Relaxed structures: Pnma Sb2S3(101) on Fd-3m Si(100)

1 cell of Sb2S3(101) on 4 of Si(100), with [010] along [011]; the film is strained by +0.0% and −4.2% in the plane and +1.3% along its normal. The learned potential PET-MAD placed the film on the substrate, for up to three pairs of terminations. DFT then relaxed up to 6 Å on each side of the interface, with the rest of the substrate held and the rest of the film rigid, and the same atoms of each slab alone.

The interface (8 H, 36 S, 24 Sb and 68 Si atoms), relaxed in r2SCAN+rVV10:
136
Lattice="3.8403 0 0 0 15.3612 0 0 0 64" pbc="T T F"
H 1.923 1.659 7.34
H 1.923 5.5 7.34
H 1.923 9.34 7.34
H 1.923 13.18 7.34
H 1.915 3.691 8.49
H 1.915 7.531 8.49
H 1.915 11.371 8.49
H 1.915 15.211 8.49
Si 1.92 2.223 8.714
Si 1.92 6.063 8.714
Si 1.92 9.904 8.714
Si 1.92 13.744 8.714
Si 3.839 1.895 10.005
Si 3.839 5.736 10.005
Si 3.839 9.576 10.005
Si 3.839 13.416 10.005
Si 0 3.818 11.361
Si 0 7.658 11.361
Si 0 11.498 11.361
Si 0 15.339 11.361
Si 1.92 0.002 12.717
Si 1.92 3.842 12.717
Si 1.92 7.683 12.717
Si 1.92 11.523 12.717
Si 1.92 1.92 14.072
Si 1.92 5.76 14.072
Si 1.92 9.601 14.072
Si 1.92 13.441 14.072
Si 0 1.92 15.43
Si 0 5.76 15.43
Si 0 9.601 15.43
Si 0 13.441 15.43
Si 0 0 16.787
Si 0 3.84 16.787
Si 0 7.681 16.787
Si 0 11.521 16.787
Si 1.92 0 18.145
Si 1.92 3.84 18.145
Si 1.92 7.681 18.145
Si 1.92 11.521 18.145
Si 1.92 1.92 19.503
Si 1.92 5.76 19.503
Si 1.92 9.601 19.503
Si 1.92 13.441 19.503
Si 0 1.92 20.861
Si 0 5.76 20.861
Si 0 9.601 20.861
Si 0 13.441 20.861
Si 0 0 22.218
Si 0 3.84 22.218
Si 0 7.681 22.218
Si 0 11.521 22.218
Si 1.92 0 23.576
Si 1.92 3.84 23.576
Si 1.92 7.681 23.576
Si 1.92 11.521 23.576
Si 1.92 1.92 24.934
Si 1.92 5.76 24.934
Si 1.92 9.601 24.934
Si 1.92 13.441 24.934
Si 0 1.919 26.287
Si 0 5.799 26.307
Si 0 9.603 26.303
Si 0 13.41 26.292
Si 0 3.854 27.627
Si 0 15.335 27.624
Si 0 7.717 27.71
Si 0 11.509 27.694
Si 1.921 3.835 28.984
Si 1.92 15.342 28.977
Si 1.921 7.728 29.118
Si 1.92 11.48 29.081
Si 1.921 1.917 30.274
Si 1.926 5.751 30.264
Si 1.92 13.433 30.35
Si 1.921 9.616 30.478
S 0 13.371 31.592
Sb 0.001 1.632 31.895
S 1.926 5.912 32.369
S 1.925 10.014 32.548
Sb 0.004 4.186 33.358
Sb 0.009 8.925 34.334
S 1.927 2.689 34.595
Sb 0.009 0.429 35.194
S 0.008 11.133 35.288
S 1.929 14.164 35.874
S 0.007 5.345 36.105
S 1.924 8.364 36.299
Sb 1.927 3.816 36.886
S 0.009 1.531 37.349
Sb 1.908 10.679 37.26
Sb 1.929 14.782 38.371
S 0.009 13.139 38.524
Sb 0.011 7.419 38.795
S 0.007 9.928 39.089
S 0.009 4.481 39.482
S 1.929 7.422 40.48
S 1.932 1.963 40.862
Sb 1.929 4.463 41.17
S 1.925 14.119 41.447
Sb 0.009 12.477 41.601
Sb 0.015 1.25 42.583
S 1.927 10.392 42.672
Sb 0.011 8.377 43.128
S 0.007 3.563 43.434
S 1.932 6.754 43.987
S 0.008 12.982 44.106
S 1.93 0.816 44.64
Sb 1.928 11.352 44.955
S 0.009 9.329 45.411
Sb 1.924 3.127 45.498
Sb 1.929 7.253 46.49
S 0.009 5.609 46.642
Sb 0.011 15.251 46.913
S 0.007 2.399 47.207
S 0.009 12.312 47.601
S 1.929 15.254 48.598
S 1.932 9.795 48.98
Sb 1.929 12.294 49.288
S 1.925 6.59 49.565
Sb 0.009 4.947 49.719
Sb 0.014 9.075 50.719
S 1.928 2.784 50.844
Sb 0.006 0.802 51.366
S 0.011 11.398 51.539
S 0.009 5.442 52.21
S 1.93 14.515 52.27
S 1.934 8.64 52.684
Sb 1.926 3.832 53.065
S 0.01 1.843 53.595
Sb 1.934 10.887 53.638
Sb 1.927 15.016 54.713
Sb 0.014 7.62 55.111
S 0.009 13.449 55.144
S 0.012 10.108 55.332
S 1.933 7.319 56.689

The strained slab of Pnma Sb2S3(101) alone (36 S and 24 Sb atoms), relaxed in r2SCAN+rVV10:
60
Lattice="3.8403 0 0 0 15.3612 0 0 0 38.4" pbc="T T F"
S 0.013 12.463 6.532
S 1.934 9.691 7.899
S 1.933 6.342 8.091
Sb 1.933 12.174 8.118
Sb 0.013 4.773 8.506
Sb 0.017 8.898 9.588
S 1.933 2.562 9.655
Sb 0.015 0.561 10.182
S 0.013 11.148 10.546
S 0.012 5.262 10.955
S 1.935 14.314 11.055
S 1.933 8.387 11.665
Sb 1.929 3.614 11.874
S 0.013 1.626 12.393
Sb 1.931 10.696 12.52
Sb 1.935 14.818 13.54
S 0.014 13.174 13.693
Sb 0.016 7.454 13.963
S 0.012 9.963 14.257
S 0.014 4.516 14.651
S 1.935 7.457 15.648
S 1.937 1.998 16.03
Sb 1.934 4.498 16.339
S 1.93 14.155 16.615
Sb 0.014 12.512 16.77
Sb 0.021 1.286 17.752
S 1.932 10.427 17.84
Sb 0.016 8.412 18.297
S 0.013 3.599 18.603
S 1.937 6.789 19.156
S 0.013 13.017 19.274
S 1.935 0.851 19.808
Sb 1.933 11.387 20.123
S 0.014 9.365 20.58
Sb 1.929 3.162 20.667
Sb 1.935 7.288 21.658
S 0.014 5.644 21.811
Sb 0.016 15.286 22.082
S 0.012 2.434 22.375
S 0.014 12.348 22.769
S 1.935 15.289 23.766
S 1.937 9.83 24.148
Sb 1.934 12.33 24.457
S 1.93 6.625 24.733
Sb 0.014 4.983 24.888
Sb 0.019 9.111 25.888
S 1.933 2.82 26.012
Sb 0.012 0.837 26.534
S 0.016 11.433 26.707
S 0.014 5.477 27.378
S 1.935 14.551 27.438
S 1.939 8.675 27.853
Sb 1.931 3.867 28.234
S 0.015 1.878 28.763
Sb 1.939 10.923 28.807
Sb 1.933 15.051 29.881
Sb 0.019 7.655 30.279
S 0.014 13.484 30.312
S 0.018 10.143 30.5
S 1.938 7.354 31.858
